Relaxed structures: Zn0.375Cd0.625Se/Zn0.375Cd0.3125Mg0.3125S0.375Se0.625 on InP(001)

Each layer is strained to the substrate's lattice, and an alloy is one quasirandom cell.

Bulk Zn0.375Cd0.3125Mg0.3125S0.375Se0.625, strained in its (001) plane (5 Cd, 5 Mg, 6 S, 10 Se and 6 Zn atoms), relaxed in r2SCAN+rVV10:
32
Lattice="8.3226 0 0 0 8.3226 0 0 0 11.2437" pbc="T T T"
Cd 4.144 8.301 0.534
Zn 0.029 4.232 0.646
Cd 4.145 4.164 0.603
Cd 0.013 8.236 0.624
Se 1.99 4.068 2.108
Se 6.344 4.201 2.065
Se 2.108 0.097 2.21
Se 6.207 8.302 2.187
Zn 2.05 2.119 3.612
Mg 6.25 2.134 3.571
Cd 2.115 6.204 3.639
Mg 6.184 6.201 3.622
Se 4.092 2.182 5.004
Se 0.052 2.107 5.066
S 4.219 6.157 5.057
Se 8.26 6.231 5.097
Mg 4.158 8.259 6.315
Zn 8.318 0.002 6.387
Zn 4.148 4.241 6.401
Zn 0.014 4.183 6.452
S 6.23 4.186 7.623
S 2.093 4.296 7.635
Se 2.026 8.184 7.735
Se 6.287 8.306 7.748
Cd 2.104 2.162 9.021
Mg 6.223 2.191 9.022
Zn 2.058 6.133 9.108
Mg 6.289 6.132 9.123
S 4.096 6.205 10.319
S 4.227 2.098 10.389
Se 8.275 2.202 10.525
S 0.089 6.093 10.451

A superlattice of the two layers (24 Cd, 7 Mg, 7 S, 41 Se and 17 Zn atoms), relaxed in r2SCAN:
96
Lattice="8.3226 0 0 0 8.3226 0 0 0 34.9125" pbc="T T T"
Cd 4.17 0.064 0.822
Zn 0.026 0.096 0.878
Cd 0.014 4.086 0.894
Cd 4.163 4.137 0.861
Se 1.993 0.145 2.32
Se 6.359 0.166 2.307
Se 6.238 4.046 2.465
Se 2.1 4.055 2.475
Cd 2.043 6.31 3.816
Cd 6.299 6.316 3.783
Zn 2.055 2.051 3.869
Zn 6.276 2.053 3.873
Se 4.166 1.965 5.164
Se 0.006 2.087 5.275
Se 4.179 6.356 5.318
Se 0 6.246 5.443
Zn 0.009 0.042 6.679
Zn 4.172 0.037 6.677
Zn 0.01 4.129 6.699
Cd 4.17 4.119 6.697
Se 2.089 0.024 7.998
Se 6.251 0.025 8
Se 1.97 4.168 8.148
Se 6.37 4.169 8.148
Cd 2.039 2.04 9.672
Cd 6.291 2.042 9.672
Cd 2.041 6.314 9.677
Cd 6.288 6.314 9.677
Se 4.165 2.063 11.188
Se 4.164 6.267 11.233
Se 0.002 1.952 11.318
Se 0.003 6.389 11.359
Cd 8.32 4.153 12.746
Cd 4.164 0.029 12.845
Zn 8.32 0.034 12.82
Cd 4.162 4.141 12.772
Se 1.955 0.097 14.293
Se 6.368 0.085 14.301
Se 2.071 4.059 14.349
Se 6.25 4.069 14.354
Zn 6.293 2.068 15.744
Zn 2.019 2.068 15.756
Cd 6.297 6.248 15.817
Cd 2.032 6.251 15.783
Se 4.16 2.03 17
Se 8.312 2.156 17.18
Se 4.151 6.26 17.31
Se 0.018 6.14 17.457
Cd 4.158 4.039 18.699
Zn 0.002 4.065 18.741
Cd 4.154 0.097 18.778
Cd 8.309 0.07 18.81
Se 1.98 3.987 20.196
Se 6.339 4.093 20.184
Se 6.215 0.014 20.393
Se 2.084 0.117 20.387
Cd 2.093 6.15 21.695
Mg 6.185 6.15 21.681
Zn 2.048 2.118 21.783
Mg 6.253 2.126 21.784
S 4.211 6.133 23.107
Se 0.056 2.101 23.222
Se 4.084 2.17 23.154
Se 8.246 6.214 23.173
Mg 4.142 8.218 24.387
Zn 4.141 4.249 24.49
Zn 8.306 8.292 24.488
Zn 8.32 4.191 24.554
S 6.213 4.181 25.703
S 2.086 4.295 25.707
Se 2.025 8.172 25.817
Se 6.261 8.29 25.824
Cd 2.097 2.163 27.088
Mg 6.193 2.179 27.08
Zn 2.054 6.118 27.171
Mg 6.261 6.121 27.181
S 4.089 6.178 28.369
S 4.218 2.126 28.462
S 0.07 6.075 28.471
Se 8.253 2.219 28.567
Cd 0.009 8.225 29.848
Cd 4.149 8.29 29.777
Zn 0.02 4.246 29.936
Cd 4.155 4.179 29.951
Se 2.1 0.07 31.417
Se 1.97 4.116 31.417
Se 6.364 4.247 31.396
Se 6.217 8.257 31.401
Mg 6.293 2.083 32.734
Zn 2.046 2.085 32.792
Cd 2.105 6.261 32.961
Mg 6.207 6.261 32.96
Se 4.123 2.123 34.086
Se 0.055 1.983 34.223
S 4.222 6.245 34.359
Se 8.27 6.359 34.47
